Relaxed crystal structures

AgAl8 (I4/mmm), relaxed in r2SCAN:
{"group": "I4/mmm", "cell": {"a": 8.53, "c": 3.989}, "sites": [["Ag", "2a", 0, 0, 0], ["Al", "8h", 0.3331, 0.3331, 0], ["Al", "8i", 0.3335, 0, 0]]}
